Relaxed surfaces of TeCu4I2 (P-3m1)

Miller indices refer to the conventional cell with roughly a = 4.2 Å, c = 10.6 Å. A slab's termination, or an adsorbate's site, needn't be the most stable one. Unless it was free, the lattice is the bulk crystal's, which may come from another functional.

A (01-12) slab (16 Cu, 8 I and 4 Te atoms), relaxed in r2SCAN+rVV10 with the first 10 atoms held:
28
Lattice="4.157 0 0 0 12.6618 0 0 0 26.0917" pbc="T T F"
Cu 0 0.506 11.171
Te 2.078 2.047 11.565
Cu 0 3.588 11.959
I 0 11.009 12.664
Cu 2.078 12.591 13.029
Cu 0 6.212 13.063
I 2.078 7.794 13.428
Cu 2.078 2.554 14.133
Te 0 4.094 14.527
Cu 2.078 5.635 14.92
I 2.078 4.123 7.27
Te 0 0.243 8.16
Cu 0 2.835 8.198
Cu 2.078 1.694 8.987
I 2.078 9.339 9.442
Cu 2.078 11.978 9.446
Cu 2.078 4.062 9.908
Cu 0 10.836 10.03
I 0 5.734 10.459
I 2.078 0.408 15.632
Cu 2.078 7.967 16.061
Cu 0 2.079 16.184
Cu 0 6.825 16.646
I 0 9.465 16.649
Cu 0 4.448 17.105
Cu 2.078 3.307 17.893
Te 2.078 5.898 17.932
I 0 2.018 18.822

A (01-11) slab (16 Cu, 8 I and 4 Te atoms), relaxed in r2SCAN+rVV10 with the first 14 atoms held:
28
Lattice="4.157 0 0 -2.0785 11.0199 0 0 0 26.1696" pbc="T T F"
Cu 2.078 3.609 10.543
Cu 2.078 10.818 10.59
I 0 5.035 11.319
Te 2.078 1.176 11.384
I 2.078 8.337 11.448
Cu 0 2.554 12.177
Cu 0 9.763 12.224
Cu 0 4.785 13.945
Cu 2.078 0.974 13.993
I 2.078 6.211 14.722
Te 0 2.352 14.786
I 0 9.513 14.85
Cu 2.078 3.73 15.579
Cu 2.078 10.939 15.627
Te 0 0.394 7.644
I 2.079 4.35 7.907
I 0 7.735 7.887
Cu 0.001 2.879 8.256
Cu 2.079 1.679 8.781
Cu 0 10.28 8.802
Cu 2.078 8.961 8.854
Cu 2.079 5.587 17.316
Cu 0 1.85 17.389
Cu 0 4.268 17.368
Cu 2.078 0.649 17.913
I 0 6.813 18.282
I 2.078 10.198 18.263
Te 2.078 3.134 18.525

A (0001) slab (4 Cu, 2 I and 1 Te atoms), relaxed in r2SCAN+rVV10 with the first 3 atoms held:
7
Lattice="4.157 0 0 -2.0785 3.6001 0 0 0 21.617" pbc="T T F"
Cu 2.078 1.2 9.765
Te 0 0 10.809
Cu 0 2.4 11.852
I 2.078 1.2 7.106
Cu 0 0 8.259
Cu 0 0 13.358
I 0 2.4 14.511

A (01-11) slab (24 Cu, 12 I and 6 Te atoms), relaxed in r2SCAN+rVV10 with the first 14 atoms held:
42
Lattice="4.157 0 0 -2.0785 11.0199 0 0 0 32.9747" pbc="T T F"
Cu 0 4.785 13.945
Cu 2.078 0.974 13.993
I 2.078 6.211 14.722
Te 0 2.352 14.786
I 0 9.513 14.85
Cu 2.078 3.73 15.579
Cu 2.078 10.939 15.627
Cu 2.078 5.961 17.348
Cu 0 2.15 17.395
I 0 7.388 18.124
Te 2.078 3.528 18.189
I 2.078 10.689 18.253
Cu 2.078 1.095 19.03
Cu 0 4.907 18.982
Te -0.002 0.255 7.069
Cu -0.002 9.981 7.79
I -0.004 7.453 7.887
Cu -0.01 2.522 8.222
I 2.071 4.04 8.157
Cu 2.076 8.972 8.627
Cu 2.068 1.227 8.671
Cu -0.012 0.33 9.757
Cu 2.073 3.946 10.928
I 2.075 8.936 11.245
Te 2.072 1.405 11.281
I -0.005 5.455 11.405
Cu -0.008 2.874 12.09
Cu -0.003 10.086 12.343
Cu 0.003 6.814 20.632
Cu 2.086 3.007 20.885
I 2.083 0.426 21.57
Te 0.007 4.476 21.694
I 2.082 7.964 21.73
Cu 0.006 1.935 22.047
Cu 2.09 5.55 23.218
Cu 0.01 4.654 24.304
Cu 2.081 7.929 24.348
I 0.008 1.84 24.818
Cu 2.088 3.358 24.753
I 0.004 9.448 25.088
Cu 0.002 6.92 25.184
Te 2.081 5.626 25.906

A (01-12) slab (24 Cu, 12 I and 6 Te atoms), relaxed in r2SCAN+rVV10 with the first 16 atoms held:
42
Lattice="4.157 0 0 0 12.6618 0 0 0 32.0144" pbc="T T F"
Cu 2.078 12.591 13.029
Cu 0 6.212 13.063
I 2.078 7.794 13.428
Cu 2.078 2.554 14.133
Te 0 4.094 14.527
Cu 2.078 5.635 14.92
I 2.078 0.394 15.626
Cu 0 1.977 15.99
Cu 2.078 8.259 16.024
I 0 9.842 16.389
Cu 0 4.601 17.094
Te 2.078 6.142 17.488
Cu 0 7.682 17.882
I 0 2.442 18.587
Cu 2.078 4.024 18.952
Cu 0 10.306 18.985
I 2.078 3.926 7.627
Te 0 12.623 7.679
Cu 0 2.471 8.093
Cu 2.078 11.612 8.773
Cu 2.078 1.379 8.922
I 2.078 9.16 9.415
Cu 0 10.823 9.826
Cu 0 0.769 10.203
Cu 2.078 4.336 10.416
I 0 5.938 10.463
Te 2.078 2.007 11.466
Cu 0 3.662 11.866
I 0 11.226 12.387
I 2.078 11.672 19.627
Cu 2.078 6.574 20.148
Te 0 8.229 20.549
I 2.078 4.298 21.551
Cu 0 5.9 21.598
Cu 2.078 9.467 21.811
Cu 2.078 12.075 22.189
I 0 1.076 22.599
Cu 0 8.856 23.092
Cu 0 11.285 23.241
Cu 2.078 7.765 23.921
Te 2.078 10.275 24.335
I 0 6.31 24.387

A (0001) slab (8 Cu, 4 I and 2 Te atoms), relaxed in r2SCAN+rVV10 with the first 8 atoms held:
14
Lattice="4.157 0 0 -2.0785 3.6001 0 0 0 32.0323" pbc="T T F"
Te 0 0 10.809
Cu 0 2.4 11.852
Cu 0 0 13.383
I 0 2.4 14.477
I 2.078 1.2 17.555
Cu 0 0 18.65
Cu 2.078 1.2 20.18
Te 0 0 21.224
I 2.078 1.2 7.062
Cu 0 0 8.255
Cu 2.078 1.2 9.675
Cu 0 2.4 22.358
Cu 0 0 23.778
I 0 2.4 24.971
